Relaxed point defects in Li3Ag2Sr5Te5F5 (P2/c)

Each is one defect in a periodic cell, named by the atoms that it adds and removes. Nearby atoms may have rearranged, and its site needn't be the most stable one. Unless it was free, the lattice is the bulk crystal's, which may come from another functional.

O in place of one F atom (Ag8F19Li12OSr20Te20, charge -1), loosely relaxed in r2SCAN:
80
Lattice="9.6718 -9.544 0.0008 -9.6718 -9.544 -0.0008 -0.0041 -9.544 -9.6903" pbc="T T T"
Ag -6.249 -19.095 -9.252
F 3.404 -23.864 -9.212
Te -1.392 -20.805 -9.201
Ag 3.406 -19.116 -9.228
Sr -1.454 -15.594 -9.223
F 3.376 -14.342 -9.203
Te -1.402 -11.305 -9.167
Sr -1.507 -25.057 -9.112
F 0.549 -23.869 -8.254
Sr -4.344 -13.003 -8.259
Sr -4.233 -22.629 -8.199
Li 0.551 -19.084 -8.228
Te -4.336 -17.256 -8.158
Te 5.303 -17.286 -8.158
F 0.472 -14.318 -8.227
Li 0.565 -9.541 -8.226
O -2.419 -23.852 -7.268
Te 2.402 -20.92 -7.258
Li -2.419 -19.089 -7.27
Li 7.252 -19.067 -7.269
Sr -7.25 -15.624 -7.273
Sr 2.414 -15.624 -7.267
F -2.419 -14.299 -7.27
Te 2.434 -11.376 -7.282
Te -0.501 -17.253 -6.388
Te -0.47 -7.742 -6.383
Sr -0.603 -22.626 -6.344
Li -5.388 -19.083 -6.312
Li 4.269 -19.085 -6.312
F -5.31 -14.316 -6.312
F 4.286 -14.325 -6.284
Sr -0.494 -13.003 -6.28
Sr 6.34 -15.516 -5.424
Te -3.437 -11.306 -5.374
Te -3.444 -20.807 -5.338
Ag 1.412 -19.095 -5.287
Sr -3.386 -15.596 -5.317
F -8.214 -14.341 -5.337
F 1.43 -14.321 -5.327
Ag 1.428 -9.572 -5.312
Ag -1.416 -19.083 -4.375
F -1.457 -14.318 -4.358
Sr -6.309 -13.043 -4.384
Sr 3.381 -13.049 -4.375
Ag -1.416 -9.557 -4.385
Te 3.429 -17.325 -4.331
F 8.245 -14.315 -4.289
Te 3.43 -7.788 -4.324
Sr 0.485 -15.634 -3.393
F -4.368 -14.317 -3.406
F 5.313 -14.303 -3.384
Li -4.294 -9.544 -3.392
Li 5.387 -9.535 -3.372
Sr 0.496 -6.083 -3.412
Te 0.495 -20.928 -3.292
Te 0.505 -11.392 -3.3
Te -2.412 -17.265 -2.413
F 2.419 -14.345 -2.424
Sr -2.419 -13.015 -2.423
Sr 7.256 -13.013 -2.426
Li -7.254 -9.556 -2.425
Li 2.419 -9.559 -2.425
Te -2.424 -7.719 -2.433
F 2.419 -4.788 -2.424
Te -5.331 -11.38 -1.555
Li -0.54 -19.088 -1.457
Sr 4.353 -15.633 -1.456
F -0.473 -14.303 -1.468
Te 4.333 -11.39 -1.55
Li -0.549 -9.535 -1.478
Sr 4.342 -6.082 -1.437
F -0.467 -4.772 -1.444
F -3.406 -14.317 -0.56
Te 1.409 -17.325 -0.518
Sr 1.457 -13.049 -0.474
Ag 6.253 -9.558 -0.464
Ag -3.417 -9.54 -0.475
Te 1.407 -7.788 -0.526
F -3.378 -4.774 -0.492
Sr 1.474 -3.499 -0.464

O in place of one F atom (Ag8F19Li12OSr20Te20, charge +1), relaxed in r2SCAN:
80
Lattice="9.6718 -9.544 0.0008 -9.6718 -9.544 -0.0008 -0.0041 -9.544 -9.6903" pbc="T T T"
Sr -1.456 -25.17 -9.257
F 3.355 -23.829 -9.156
Te -1.443 -20.841 -9.182
Ag -6.242 -19.072 -9.247
Sr -1.434 -15.595 -9.206
F 3.406 -14.361 -9.202
Te -1.348 -11.334 -9.177
Ag 3.311 -18.976 -9.066
Sr -4.343 -22.549 -8.272
Li 0.586 -9.536 -8.271
F 0.444 -23.877 -8.221
Li 0.494 -19.105 -8.247
Te 5.386 -17.366 -8.244
Te -4.335 -17.242 -8.157
F 0.51 -14.343 -8.247
Sr -4.308 -13.052 -8.161
F -2.421 -23.874 -7.312
Te 2.44 -20.912 -7.309
Li -2.443 -19.082 -7.266
Sr -7.253 -15.627 -7.268
Sr 2.429 -15.628 -7.269
Te 2.424 -11.375 -7.3
Li -2.357 -9.605 -7.279
F -2.393 -14.325 -7.224
Te -0.491 -17.275 -6.407
Te -0.478 -7.736 -6.418
Sr -0.511 -22.548 -6.296
Li -5.383 -19.09 -6.34
Li 4.331 -19.089 -6.275
F 4.41 -14.364 -6.295
F -5.307 -14.343 -6.271
Sr -0.49 -13.034 -6.281
Sr 6.366 -15.7 -5.455
F 1.423 -14.358 -5.364
F -8.224 -14.309 -5.354
Te -3.407 -11.294 -5.354
Te -3.448 -20.865 -5.347
Ag 1.48 -19.036 -5.337
Sr -3.371 -15.646 -5.302
Ag 1.413 -9.59 -5.332
Ag -1.402 -19.117 -4.419
F 8.173 -14.329 -4.384
Sr -6.274 -13.055 -4.369
Sr 3.29 -13.034 -4.436
Ag -1.426 -9.48 -4.378
Te 3.504 -17.244 -4.33
F -1.462 -14.348 -4.349
Te 3.415 -7.829 -4.333
Te 0.563 -20.904 -3.353
Sr 0.468 -15.666 -3.424
F -4.358 -14.349 -3.39
Li 5.374 -9.559 -3.421
Li -4.269 -9.531 -3.368
Sr 0.5 -6.081 -3.439
Te 0.456 -11.38 -3.319
O 4.936 -13.261 -2.6
Li 2.358 -9.593 -2.528
Te -2.434 -17.359 -2.421
F 2.294 -14.324 -2.424
Sr -2.444 -13.031 -2.433
Sr 7.381 -12.989 -2.386
Li -7.199 -9.513 -2.439
Te -2.454 -7.619 -2.444
F 2.436 -4.813 -2.438
Li -0.492 -19.107 -1.481
F -0.532 -14.348 -1.478
Te 4.328 -11.62 -1.524
Te -5.319 -11.37 -1.547
Li -0.606 -9.552 -1.491
Sr 4.351 -6.103 -1.457
F -0.407 -4.802 -1.467
Sr 4.331 -15.472 -1.399
Te 1.416 -7.848 -0.589
Te 1.428 -17.312 -0.544
F -3.395 -14.342 -0.498
Sr 1.355 -13.094 -0.462
Ag 6.229 -9.742 -0.531
Ag -3.423 -9.492 -0.484
Sr 1.498 -3.511 -0.486
F -3.313 -4.743 -0.382
